Relaxed crystal structures

Y3Ru2Au (P4/mmm), relaxed in r2SCAN:
{"group": "P4/mmm", "cell": {"a": 3.435, "c": 10.524}, "sites": [["Y", "1a", 0, 0, 0], ["Y", "2g", 0, 0, 0.3171], ["Ru", "2h", 0.5, 0.5, 0.1649], ["Au", "1d", 0.5, 0.5, 0.5]]}

Nd6OsTe2 (P-62m), relaxed in r2SCAN:
{"group": "P-62m", "cell": {"a": 8.629, "c": 4.1}, "sites": [["Nd", "3f", 0.4031, 0, 0], ["Nd", "3g", 0.7613, 0, 0.5], ["Os", "1a", 0, 0, 0], ["Te", "2d", "1/3", "2/3", 0.5]]}
